Relaxed structures from a DFT study of the reaction O-H* + SiH(NMe2)3 → O-SiH(NMe2)2* + HNMe2 (first ligand exchange) on amorphous SiO2 with 4.1 OH per nm²

They can include metastable forms and reference structures, such as a clean host or a free molecule. Learned potentials proposed many of the starting structures, and made any amorphous part.

A slab (C6H31N3O60Si30), relaxed in r2SCAN+rVV10 with the first 34 atoms held:
130
Lattice="12.0481 0 0 -0.1842 12.0409 0 0 0 27.5" pbc="T T F"
H 6.495 8.504 6
H 1.397 2.37 6.221
H 5.891 4.253 6.189
H 11.44 11.547 6.235
O 0.269 11.591 6.618
O 0.771 2.226 6.933
O 8.161 3.645 7.092
H 10.633 4.226 7.212
Si 6.606 3.958 7.436
Si 6.571 8.685 7.449
Si 0.771 0.764 7.654
O 7.192 10.182 7.743
H 2.94 4.14 7.884
Si 9.444 3.98 8.027
O 5.941 2.668 8.148
O 7.549 7.546 8.092
O 5.076 8.57 8.086
O 2.237 0.405 8.21
O 6.488 5.182 8.481
O 9.145 0.083 8.704
O 11.695 0.874 8.784
O 9.067 5.368 8.81
O 3.884 10.753 8.875
O 9.703 2.679 8.951
Si 7.654 6.183 8.968
Si 7.948 10.878 9
Si 3.326 0.06 9.347
Si 10.2 1.178 9.301
Si 4.285 9.267 9.312
O 8.806 9.659 9.647
O 2.968 8.441 9.835
O 6.863 11.426 10.101
O 5.329 9.28 10.562
O 2.308 11.819 10.685
Si 3.007 4.288 9.33
O 2.974 5.882 9.473
O 4.469 1.168 9.663
Si 5.365 2.519 9.669
O 4.383 3.752 9.986
O 1.806 3.558 10.144
O 7.317 6.415 10.534
Si 2.838 7.023 10.576
O 6.533 2.635 10.803
O 10.353 1.093 10.904
Si 9.193 9.476 11.22
O 1.394 6.818 11.293
O 10.671 10.011 11.529
O 11.733 3.262 11.56
O 4.133 7.02 11.568
Si 1.298 3.302 11.662
O 9.001 7.957 11.705
Si 7.104 11.492 11.707
O 9.051 3.174 11.795
Si 10.457 2.347 11.936
Si 4.965 8.389 11.903
O 7.962 0.865 12.021
Si 7.61 2.437 12.005
Si 7.658 7.079 11.96
Si 2.013 0.274 12.138
O 8.167 10.357 12.106
O 1.96 1.913 12.23
O 0.339 11.786 12.387
O 6.41 7.993 12.484
O 1.696 4.586 12.608
Si 1.163 6.127 12.749
O 5.863 11.339 12.737
Si 11.421 10.586 12.84
O 3.979 9.234 12.857
O 7.926 6.043 13.164
O 2.783 11.598 13.241
O 10.743 1.82 13.428
O 11.706 6.146 13.363
O 0.234 9.32 13.371
O 7.11 2.758 13.511
O 1.961 7.163 13.733
Si 3.379 10.259 13.95
O 10.397 11.241 13.93
Si 1.169 8.45 14.374
Si 5.948 11.298 14.388
Si 10.309 0.717 14.536
H 3.465 4.478 14.477
H 8.027 10.487 14.608
H 2.001 1.454 14.719
Si 8.234 6.48 14.714
O 9.686 7.233 14.697
O 8.72 0.923 14.769
Si 11.169 6.624 14.847
Si 7.382 1.856 14.864
O 2.29 9.49 14.887
O 7.124 10.287 14.884
O 4.569 10.681 14.94
O 6.202 0.752 14.968
H 1.287 3.707 15.077
H 7.022 8.35 15.12
H 4.955 3.865 15.212
C 4.087 4.513 15.371
O 7.094 7.411 15.353
O 0.145 7.765 15.436
H 4.452 5.54 15.497
O 8.367 5.142 15.633
C 2.146 0.98 15.69
H 1.519 12.02 15.66
H 3.224 0.878 15.862
O 11.05 0.91 15.935
H 9.294 4.991 15.907
O 11.032 5.377 15.861
H 7.597 3.719 16.03
H 11.933 1.316 16.147
O 7.322 2.786 16.162
H 11.779 5.005 16.421
Si 1.74 3.491 16.469
N 3.325 4.086 16.536
N 1.486 1.781 16.724
N 0.72 4.333 17.608
H 4.974 3.384 17.656
H 1.985 6.012 17.69
H 11.312 2.815 17.815
C 4.112 4.054 17.757
C 1.692 1.182 18.043
H 4.492 5.053 18.006
H 1.184 0.214 18.093
H 2.758 1.015 18.245
C 11.651 3.716 18.325
C 1.174 5.562 18.26
H 0.351 6.282 18.317
H 10.81 4.415 18.374
H 3.504 3.708 18.597
H 1.288 1.819 18.827
H 1.527 5.367 19.279
H 11.926 3.46 19.355

A slab (C6H31N3O60Si30), relaxed in r2SCAN+rVV10 with the first 34 atoms held:
130
Lattice="12.0481 0 0 -0.1842 12.0409 0 0 0 27.5" pbc="T T F"
H 6.495 8.504 6
H 1.397 2.37 6.221
H 5.891 4.253 6.189
H 11.44 11.547 6.235
O 0.269 11.591 6.618
O 0.771 2.226 6.933
O 8.161 3.645 7.092
H 10.633 4.226 7.212
Si 6.606 3.958 7.436
Si 6.571 8.685 7.449
Si 0.771 0.764 7.654
O 7.192 10.182 7.743
H 2.94 4.14 7.884
Si 9.444 3.98 8.027
O 5.941 2.668 8.148
O 7.549 7.546 8.092
O 5.076 8.57 8.086
O 2.237 0.405 8.21
O 6.488 5.182 8.481
O 9.145 0.083 8.704
O 11.695 0.874 8.784
O 9.067 5.368 8.81
O 3.884 10.753 8.875
O 9.703 2.679 8.951
Si 7.654 6.183 8.968
Si 7.948 10.878 9
Si 3.326 0.06 9.347
Si 10.2 1.178 9.301
Si 4.285 9.267 9.312
O 8.806 9.659 9.647
O 2.968 8.441 9.835
O 6.863 11.426 10.101
O 5.329 9.28 10.562
O 2.308 11.819 10.685
Si 3.027 4.299 9.329
O 3.038 5.895 9.451
O 4.471 1.163 9.659
Si 5.367 2.51 9.665
O 4.393 3.745 9.991
O 1.819 3.602 10.155
O 7.321 6.421 10.535
Si 2.85 7.017 10.566
O 6.541 2.602 10.792
O 10.353 1.101 10.903
O 1.398 6.768 11.247
Si 9.192 9.468 11.217
O 11.737 3.287 11.528
O 10.667 10.018 11.508
O 4.127 7.031 11.582
Si 1.303 3.323 11.667
O 9.001 7.956 11.716
Si 7.107 11.49 11.701
O 9.045 3.182 11.761
Si 10.461 2.378 11.905
Si 4.963 8.398 11.911
Si 7.618 2.428 11.991
Si 7.66 7.07 11.973
Si 2.005 0.29 12.139
O 7.974 0.853 12.053
O 8.162 10.347 12.106
O 1.955 1.925 12.216
O 0.325 11.804 12.377
O 6.406 7.985 12.496
O 1.695 4.584 12.643
Si 1.16 6.133 12.729
O 5.854 11.323 12.711
Si 11.4 10.609 12.821
O 3.982 9.262 12.857
O 7.94 6.026 13.162
O 11.709 6.158 13.34
O 2.763 11.631 13.265
O 10.738 1.864 13.4
O 0.194 9.358 13.393
O 7.114 2.767 13.488
O 1.952 7.216 13.663
O 10.324 11.272 13.871
Si 3.366 10.282 13.952
H 3.781 5.026 14.326
H 5.269 5.975 14.433
Si 1.151 8.468 14.358
H 7.985 10.332 14.366
Si 5.957 11.27 14.357
Si 10.314 0.752 14.482
Si 8.281 6.369 14.738
O 9.715 7.148 14.745
O 7.144 10.265 14.836
O 6.25 0.724 14.924
O 8.78 1.072 14.881
Si 7.37 1.893 14.86
H 5.292 4.265 14.852
C 4.697 5.175 14.913
Si 11.213 6.569 14.866
O 2.274 9.51 14.875
O 4.569 10.698 14.938
H 7.097 8.249 15.179
O 7.156 7.311 15.409
O 0.162 7.753 15.422
H 3.53 2.963 15.485
O 8.527 5.025 15.58
O 11.307 0.946 15.745
H 7.885 4.306 15.802
O 11.312 5.31 15.867
H 4.539 7.589 15.892
H 4.06 1.345 15.966
H 10.459 4.869 16.001
O 7.16 2.871 16.107
H 2.878 6.975 16.055
C 3.756 2.324 16.337
N 4.41 5.531 16.289
C 3.9 6.885 16.436
H 11.251 0.33 16.476
H 6.134 2.907 16.505
H 2.844 2.207 16.934
H 1.862 4.837 16.977
N 4.842 2.905 17.152
H 3.889 7.181 17.487
Si 4.539 4.581 17.689
H 5.431 1.031 17.904
C 1.814 4.885 18.065
C 5.132 2.01 18.287
H 1.342 5.839 18.335
H 1.154 4.078 18.406
N 3.142 4.771 18.645
H 5.683 4.846 18.6
H 4.253 1.881 18.929
H 5.951 2.415 18.88
C 3.151 4.825 20.09
H 2.591 3.99 20.532
H 4.174 4.783 20.467
H 2.694 5.756 20.452

A slab (C6H31N3O60Si30), relaxed in r2SCAN+rVV10 with the first 34 atoms held:
130
Lattice="12.0481 0 0 -0.1842 12.0409 0 0 0 27.5" pbc="T T F"
H 6.495 8.504 6
H 1.397 2.37 6.221
H 5.891 4.253 6.189
H 11.44 11.547 6.235
O 0.269 11.591 6.618
O 0.771 2.226 6.933
O 8.161 3.645 7.092
H 10.633 4.226 7.212
Si 6.606 3.958 7.436
Si 6.571 8.685 7.449
Si 0.771 0.764 7.654
O 7.192 10.182 7.743
H 2.94 4.14 7.884
Si 9.444 3.98 8.027
O 5.941 2.668 8.148
O 7.549 7.546 8.092
O 5.076 8.57 8.086
O 2.237 0.405 8.21
O 6.488 5.182 8.481
O 9.145 0.083 8.704
O 11.695 0.874 8.784
O 9.067 5.368 8.81
O 3.884 10.753 8.875
O 9.703 2.679 8.951
Si 7.654 6.183 8.968
Si 7.948 10.878 9
Si 3.326 0.06 9.347
Si 10.2 1.178 9.301
Si 4.285 9.267 9.312
O 8.806 9.659 9.647
O 2.968 8.441 9.835
O 6.863 11.426 10.101
O 5.329 9.28 10.562
O 2.308 11.819 10.685
Si 3.006 4.29 9.33
O 2.999 5.885 9.468
O 4.473 1.162 9.661
Si 5.365 2.516 9.669
O 4.375 3.742 9.989
O 1.791 3.577 10.139
O 7.323 6.422 10.536
Si 2.849 7.022 10.573
O 6.532 2.631 10.805
O 10.358 1.099 10.903
Si 9.2 9.47 11.212
O 1.406 6.809 11.282
O 10.689 9.997 11.468
O 11.732 3.273 11.589
O 4.137 7.028 11.573
Si 1.301 3.315 11.664
O 9.003 7.96 11.719
Si 7.109 11.488 11.704
O 9.047 3.174 11.803
Si 10.455 2.351 11.935
Si 4.965 8.397 11.91
O 7.97 0.861 12.016
Si 7.607 2.431 12.008
Si 7.662 7.075 11.97
Si 2.014 0.288 12.14
O 8.181 10.358 12.104
O 1.957 1.922 12.218
O 0.337 11.79 12.375
O 6.409 7.986 12.499
O 1.723 4.589 12.609
Si 1.193 6.131 12.746
O 5.874 11.327 12.736
O 3.973 9.261 12.845
Si 11.438 10.561 12.782
O 7.958 6.028 13.158
O 0.256 9.306 13.309
O 2.778 11.639 13.263
O 10.722 1.789 13.423
O 11.74 6.144 13.358
O 7.103 2.734 13.516
O 1.987 7.181 13.717
O 10.358 11.176 13.85
Si 3.372 10.285 13.946
Si 1.179 8.463 14.347
H 7.976 10.32 14.416
Si 5.951 11.264 14.388
Si 10.268 0.638 14.456
H 2.134 3.312 14.728
Si 8.302 6.376 14.722
O 8.706 0.884 14.761
O 9.736 7.15 14.752
Si 7.367 1.827 14.864
H 0.392 3.018 14.874
Si 11.241 6.587 14.87
O 2.272 9.524 14.868
O 7.124 10.238 14.862
O 4.567 10.668 14.943
O 6.202 0.715 14.976
H 7.006 8.171 15.179
C 1.347 2.982 15.405
O 7.15 7.247 15.425
O 0.154 7.803 15.411
O 8.502 4.994 15.563
H 1.528 1.935 15.669
H 3.315 5.12 15.666
O 11.161 0.829 15.795
H 9.422 4.871 15.867
O 11.25 5.331 15.875
H 7.656 3.654 16.049
H 0.086 4.883 16.141
O 7.331 2.736 16.175
H 3.092 7.357 16.332
H 10.991 0.243 16.534
N 1.31 3.855 16.586
Si 2.824 4.671 16.997
H 2.992 1.811 17.124
H 4.756 1.831 17.208
H 11.571 3.046 17.351
C 2.822 7.415 17.387
H 1.913 8.021 17.479
C 3.839 2.154 17.715
C 0.538 3.269 17.688
N 3.808 3.595 17.889
N 2.642 6.084 17.929
H 3.633 7.943 17.906
H 0.984 2.338 18.057
H 5.899 3.733 18.141
H 0.478 3.98 18.513
C 4.973 4.075 18.616
H 4.982 5.165 18.645
H 3.797 1.646 18.688
C 2.389 6.077 19.354
H 4.966 3.704 19.649
H 1.438 6.57 19.597
H 2.355 5.054 19.731
H 3.183 6.607 19.898

A slab (C6H31N3O60Si30), relaxed in r2SCAN+rVV10 with the first 34 atoms held:
130
Lattice="12.0481 0 0 -0.1842 12.0409 0 0 0 27.5" pbc="T T F"
H 6.495 8.504 6
H 1.397 2.37 6.221
H 5.891 4.253 6.189
H 11.44 11.547 6.236
O 0.269 11.59 6.618
O 0.771 2.226 6.933
O 8.161 3.645 7.092
H 10.634 4.226 7.212
Si 6.606 3.958 7.436
Si 6.571 8.685 7.449
Si 0.771 0.764 7.654
O 7.192 10.182 7.744
H 2.94 4.14 7.884
Si 9.444 3.98 8.027
O 5.941 2.668 8.148
O 7.549 7.546 8.092
O 5.076 8.57 8.086
O 2.237 0.405 8.21
O 6.488 5.182 8.481
O 9.145 0.083 8.704
O 11.695 0.874 8.784
O 9.067 5.368 8.81
O 3.884 10.753 8.875
O 9.703 2.679 8.951
Si 7.654 6.183 8.968
Si 7.948 10.878 9
Si 3.326 0.06 9.346
Si 10.2 1.178 9.301
Si 4.285 9.267 9.312
O 8.806 9.659 9.647
O 2.968 8.441 9.835
O 6.863 11.426 10.101
O 5.329 9.28 10.562
O 2.308 11.819 10.685
Si 3.007 4.288 9.331
O 2.974 5.882 9.473
O 4.469 1.167 9.663
Si 5.365 2.519 9.669
O 4.382 3.752 9.986
O 1.806 3.559 10.146
O 7.318 6.415 10.534
Si 2.838 7.023 10.577
O 6.532 2.635 10.804
O 10.354 1.094 10.904
Si 9.193 9.477 11.22
O 1.395 6.817 11.295
O 10.671 10.012 11.527
O 11.734 3.264 11.562
O 4.133 7.019 11.568
Si 1.299 3.303 11.665
O 9.002 7.958 11.706
Si 7.105 11.492 11.706
O 9.051 3.174 11.795
Si 10.457 2.348 11.936
Si 4.966 8.388 11.903
O 7.963 0.865 12.02
Si 7.61 2.436 12.005
Si 7.659 7.079 11.96
Si 2.014 0.275 12.138
O 8.168 10.357 12.106
O 1.961 1.913 12.231
O 0.341 11.786 12.389
O 6.411 7.993 12.485
O 1.698 4.585 12.612
O 5.865 11.339 12.737
Si 1.165 6.127 12.751
Si 11.421 10.586 12.839
O 3.979 9.233 12.856
O 7.928 6.043 13.164
O 2.786 11.599 13.24
O 10.742 1.82 13.428
O 11.709 6.145 13.367
O 0.234 9.319 13.37
O 7.109 2.757 13.511
O 1.962 7.164 13.734
Si 3.381 10.26 13.948
O 10.395 11.24 13.928
Si 1.169 8.452 14.373
Si 5.95 11.296 14.388
Si 10.309 0.716 14.534
H 3.449 4.552 14.534
H 8.029 10.486 14.608
H 2.055 1.458 14.74
Si 8.236 6.48 14.714
O 9.687 7.233 14.697
O 8.721 0.924 14.772
Si 7.382 1.856 14.864
Si 11.171 6.626 14.851
O 2.29 9.493 14.885
O 7.127 10.285 14.884
O 4.571 10.678 14.939
O 6.203 0.749 14.97
H 1.287 3.703 15.096
H 7.025 8.351 15.12
H 4.952 3.947 15.248
C 4.066 4.566 15.431
O 7.096 7.412 15.352
O 0.147 7.768 15.437
O 8.369 5.142 15.632
H 4.405 5.596 15.6
C 2.164 0.97 15.708
H 1.529 12.015 15.651
H 3.236 0.855 15.913
O 11.054 0.907 15.932
H 9.296 4.991 15.907
O 11.034 5.383 15.868
H 7.598 3.719 16.029
H 11.941 1.306 16.143
O 7.319 2.787 16.161
H 11.777 5.008 16.431
Si 1.729 3.476 16.49
N 3.314 4.069 16.574
N 1.481 1.765 16.732
N 0.696 4.305 17.627
H 4.978 3.361 17.663
H 11.265 2.802 17.773
C 4.1 4.003 17.794
H 1.986 5.961 17.779
H 1.134 0.187 18.077
C 1.647 1.154 18.051
H 4.454 4.999 18.09
H 2.705 0.982 18.285
C 11.606 3.687 18.309
C 1.155 5.51 18.319
H 10.773 4.395 18.359
H 0.342 6.242 18.377
H 3.501 3.604 18.617
H 1.22 1.786 18.827
H 11.859 3.405 19.338
H 1.482 5.284 19.34

A slab (C4H24N2O60Si30), relaxed in r2SCAN+rVV10 with the first 34 atoms held:
120
Lattice="12.0481 0 0 -0.1842 12.0409 0 0 0 27.5" pbc="T T F"
H 6.495 8.504 6
H 1.397 2.37 6.221
H 5.891 4.253 6.189
H 11.44 11.547 6.235
O 0.269 11.591 6.618
O 0.771 2.226 6.933
O 8.161 3.645 7.092
H 10.633 4.226 7.212
Si 6.606 3.958 7.436
Si 6.571 8.685 7.449
Si 0.771 0.764 7.654
O 7.192 10.182 7.743
H 2.94 4.14 7.884
Si 9.444 3.98 8.027
O 5.941 2.668 8.148
O 7.549 7.546 8.092
O 5.076 8.57 8.086
O 2.237 0.405 8.21
O 6.488 5.182 8.481
O 9.145 0.083 8.704
O 11.695 0.874 8.784
O 9.067 5.368 8.81
O 3.884 10.753 8.875
O 9.703 2.679 8.951
Si 7.654 6.183 8.968
Si 7.948 10.878 9
Si 3.326 0.06 9.347
Si 10.2 1.178 9.301
Si 4.285 9.267 9.312
O 8.806 9.659 9.647
O 2.968 8.441 9.835
O 6.863 11.426 10.101
O 5.329 9.28 10.562
O 2.308 11.819 10.685
Si 3.014 4.292 9.325
O 2.992 5.886 9.467
O 4.469 1.166 9.661
Si 5.364 2.516 9.667
O 4.385 3.751 9.988
O 1.807 3.561 10.125
O 7.317 6.416 10.535
Si 2.838 7.021 10.573
O 6.529 2.62 10.803
O 10.354 1.101 10.903
Si 9.192 9.475 11.22
O 1.391 6.795 11.278
O 11.73 3.293 11.533
O 10.67 10.001 11.542
Si 1.3 3.304 11.642
O 4.126 7.026 11.574
O 8.994 7.959 11.709
Si 7.105 11.495 11.704
O 9.039 3.188 11.765
Si 10.453 2.38 11.902
Si 4.956 8.397 11.907
O 7.965 0.865 12.043
Si 7.609 2.439 12.002
Si 7.651 7.081 11.964
Si 2.007 0.269 12.144
O 8.17 10.362 12.106
O 1.932 1.904 12.204
O 0.341 11.757 12.396
O 6.401 7.994 12.488
O 1.73 4.57 12.596
Si 1.186 6.109 12.742
O 5.858 11.331 12.721
O 3.964 9.255 12.845
Si 11.41 10.574 12.859
O 7.938 6.054 13.17
O 2.77 11.622 13.275
O 10.733 1.859 13.396
O 11.744 6.063 13.387
O 0.175 9.303 13.442
O 7.12 2.774 13.507
O 1.967 7.176 13.701
O 10.368 11.27 13.921
Si 3.366 10.265 13.958
Si 1.16 8.426 14.396
Si 5.954 11.284 14.371
Si 10.318 0.753 14.494
H 2.764 2.706 14.489
H 8.035 10.459 14.52
Si 8.261 6.478 14.722
O 9.744 7.162 14.73
O 8.765 1.017 14.844
O 6.233 0.738 14.942
Si 7.371 1.884 14.869
H 1.192 3.399 14.882
Si 11.215 6.517 14.882
O 2.279 9.484 14.885
O 7.147 10.288 14.857
O 4.578 10.672 14.933
H 7.073 8.379 15.111
C 2.112 3.002 15.315
O 7.154 7.445 15.358
O 0.186 7.671 15.458
O 8.338 5.132 15.637
H 3.634 0.858 15.801
O 11.222 0.968 15.797
H 2.617 3.814 15.859
H 9.263 4.966 15.908
O 11.035 5.267 15.874
H 7.507 3.744 16.044
N 1.826 1.866 16.171
O 7.242 2.806 16.165
H 11.502 4.449 16.232
C 3.023 1.19 16.644
Si 0.286 1.598 16.812
H 9.638 2.64 17.08
H 2.761 0.316 17.24
H 3.645 1.855 17.258
N 11.681 3.142 17.337
C 10.292 3.096 17.822
H 0.42 0.647 17.937
H 1.524 3.829 17.98
H 9.938 4.112 18.018
C 0.49 3.819 18.323
H 0.156 4.852 18.448
H 10.204 2.528 18.756
H 0.452 3.329 19.304

A slab (C4H24N2O60Si30), relaxed in r2SCAN+rVV10 with the first 34 atoms held:
120
Lattice="12.0481 0 0 -0.1842 12.0409 0 0 0 27.5" pbc="T T F"
H 6.495 8.504 6
H 1.397 2.37 6.221
H 5.891 4.253 6.189
H 11.44 11.547 6.235
O 0.269 11.591 6.618
O 0.771 2.226 6.933
O 8.161 3.645 7.092
H 10.633 4.226 7.212
Si 6.606 3.958 7.436
Si 6.571 8.685 7.449
Si 0.771 0.764 7.654
O 7.192 10.182 7.743
H 2.94 4.14 7.884
Si 9.444 3.98 8.027
O 5.941 2.668 8.148
O 7.549 7.546 8.092
O 5.076 8.57 8.086
O 2.237 0.405 8.21
O 6.488 5.182 8.481
O 9.145 0.083 8.704
O 11.695 0.874 8.784
O 9.067 5.368 8.81
O 3.884 10.753 8.875
O 9.703 2.679 8.951
Si 7.654 6.183 8.968
Si 7.948 10.878 9
Si 3.326 0.06 9.347
Si 10.2 1.178 9.301
Si 4.285 9.267 9.312
O 8.806 9.659 9.647
O 2.968 8.441 9.835
O 6.863 11.426 10.101
O 5.329 9.28 10.562
O 2.308 11.819 10.685
Si 3.02 4.301 9.325
O 3.03 5.898 9.447
O 4.469 1.164 9.659
Si 5.363 2.514 9.668
O 4.384 3.747 9.988
O 1.806 3.609 10.146
O 7.32 6.42 10.536
Si 2.854 7.017 10.567
O 6.52 2.614 10.812
O 10.351 1.102 10.901
Si 9.192 9.478 11.221
O 1.409 6.767 11.263
O 11.73 3.292 11.531
O 10.669 10.013 11.537
O 4.134 7.027 11.576
O 9.029 3.198 11.74
Si 1.299 3.316 11.657
O 8.999 7.962 11.711
Si 7.105 11.498 11.705
Si 10.442 2.391 11.886
Si 4.96 8.4 11.91
O 7.97 0.866 12.045
Si 7.608 2.439 12.005
Si 7.655 7.083 11.966
Si 2.009 0.279 12.141
O 8.169 10.363 12.106
O 1.949 1.914 12.189
O 0.335 11.784 12.397
O 6.406 7.999 12.49
O 1.703 4.564 12.646
Si 1.178 6.114 12.737
O 5.857 11.339 12.723
O 3.965 9.258 12.846
Si 11.412 10.589 12.852
O 7.939 6.052 13.169
O 11.719 6.12 13.339
O 2.763 11.621 13.272
O 10.689 1.87 13.383
O 0.19 9.323 13.426
O 7.144 2.769 13.52
O 1.962 7.182 13.693
O 10.369 11.273 13.92
Si 3.363 10.269 13.957
Si 1.157 8.434 14.386
Si 5.951 11.29 14.373
Si 10.304 0.758 14.482
H 8.027 10.453 14.53
H 1.41 2.021 14.736
Si 8.254 6.467 14.727
O 9.725 7.18 14.735
Si 11.199 6.535 14.848
O 6.23 0.742 14.949
O 8.762 0.991 14.872
Si 7.379 1.88 14.886
O 2.28 9.484 14.888
O 7.136 10.285 14.859
O 4.574 10.677 14.931
H 7.049 8.349 15.12
O 7.131 7.415 15.365
O 0.17 7.686 15.44
O 8.359 5.121 15.635
O 11.262 1.028 15.753
O 11.059 5.248 15.803
H 9.291 4.949 15.884
Si 0.696 1.686 15.983
H 2.278 4.009 16.035
H 11.659 4.438 15.985
H 7.531 3.736 16.063
O 7.252 2.803 16.179
H 3.434 1.413 16.256
N 0.436 3.256 16.744
N 1.606 0.559 16.864
H 3.369 11.807 16.872
C 3.044 0.724 17.009
C 1.688 4.002 16.954
H 1.458 5.038 17.219
H 1.326 10.601 17.496
H 11.84 11.481 17.565
C 0.866 11.569 17.722
H 10.777 2.638 17.815
H 2.298 3.572 17.757
H 3.316 1.111 18
C 11.701 3.192 17.989
H 11.441 4.202 18.313
H 0.213 2.703 18.795
H 1.046 11.785 18.783

A slab (C4H24N2O60Si30), relaxed in r2SCAN+rVV10 with the first 34 atoms held:
120
Lattice="12.0481 0 0 -0.1842 12.0409 0 0 0 27.5" pbc="T T F"
H 6.495 8.504 6
H 1.397 2.37 6.221
H 5.891 4.253 6.189
H 11.44 11.547 6.235
O 0.269 11.591 6.618
O 0.771 2.226 6.933
O 8.161 3.645 7.092
H 10.633 4.226 7.212
Si 6.606 3.958 7.436
Si 6.571 8.685 7.449
Si 0.771 0.764 7.654
O 7.192 10.182 7.743
H 2.94 4.14 7.884
Si 9.444 3.98 8.027
O 5.941 2.668 8.148
O 7.549 7.546 8.092
O 5.076 8.57 8.086
O 2.237 0.405 8.21
O 6.488 5.182 8.481
O 9.145 0.083 8.704
O 11.695 0.874 8.784
O 9.067 5.368 8.81
O 3.884 10.753 8.875
O 9.703 2.679 8.951
Si 7.654 6.183 8.968
Si 7.948 10.878 9
Si 3.326 0.06 9.347
Si 10.2 1.178 9.301
Si 4.285 9.267 9.312
O 8.806 9.659 9.647
O 2.968 8.441 9.835
O 6.863 11.426 10.101
O 5.329 9.28 10.562
O 2.308 11.819 10.685
Si 3.017 4.288 9.324
O 3.003 5.884 9.455
O 4.468 1.165 9.66
Si 5.364 2.515 9.667
O 4.386 3.75 9.988
O 1.81 3.556 10.124
O 7.321 6.414 10.537
Si 2.844 7.017 10.562
O 6.526 2.62 10.803
O 10.349 1.1 10.902
O 1.39 6.787 11.249
Si 9.185 9.477 11.225
O 11.728 3.288 11.524
Si 1.297 3.298 11.639
O 4.126 7.023 11.569
O 10.659 10.008 11.558
O 8.994 7.961 11.712
Si 7.096 11.497 11.707
O 9.031 3.192 11.757
Si 10.444 2.383 11.895
Si 4.958 8.393 11.906
O 7.959 0.867 12.04
Si 7.603 2.441 12.005
Si 7.655 7.077 11.968
Si 2.002 0.264 12.143
O 8.159 10.361 12.108
O 1.928 1.901 12.214
O 0.334 11.758 12.395
O 6.4 7.985 12.489
O 1.72 4.567 12.591
Si 1.177 6.107 12.711
O 5.848 11.338 12.724
O 3.969 9.249 12.848
Si 11.402 10.582 12.874
O 7.948 6.051 13.174
O 11.728 6.081 13.336
O 2.755 11.606 13.273
O 10.716 1.868 13.39
O 7.113 2.779 13.508
O 0.162 9.308 13.462
O 1.96 7.17 13.674
O 10.376 11.283 13.945
Si 3.362 10.256 13.958
Si 1.155 8.41 14.387
Si 5.936 11.295 14.376
Si 10.293 0.773 14.495
H 8.016 10.478 14.545
H 1.431 2.495 14.728
Si 8.265 6.456 14.732
O 8.733 0.998 14.819
O 9.751 7.136 14.756
O 6.206 0.75 14.942
Si 7.353 1.885 14.872
Si 11.221 6.488 14.851
O 2.282 9.458 14.88
O 7.125 10.295 14.864
O 4.562 10.677 14.938
H 7.069 8.354 15.118
H 1.974 4.117 15.171
O 7.159 7.423 15.37
O 0.195 7.632 15.447
C 1.779 3.113 15.556
O 8.345 5.108 15.64
O 11.188 1.038 15.789
O 11.083 5.184 15.795
H 2.729 2.704 15.919
H 9.265 4.912 15.902
H 11.694 4.41 15.957
H 7.515 3.73 16.067
O 7.242 2.796 16.174
N 0.754 3.169 16.605
H 11.771 10.888 16.802
Si -0.008 1.655 17.03
H 1.406 10.46 17.129
H 1.218 5.091 17.343
N 1.134 0.447 17.406
C 0.571 11.084 17.46
C 1.156 4.06 17.703
H 3.181 0.142 17.755
H 2.609 1.771 18.102
H 11.083 2.017 18.102
H 2.135 3.795 18.119
C 2.343 0.718 18.163
H 0.415 4.027 18.502
H 0.298 10.768 18.476
H 2.238 0.454 19.224
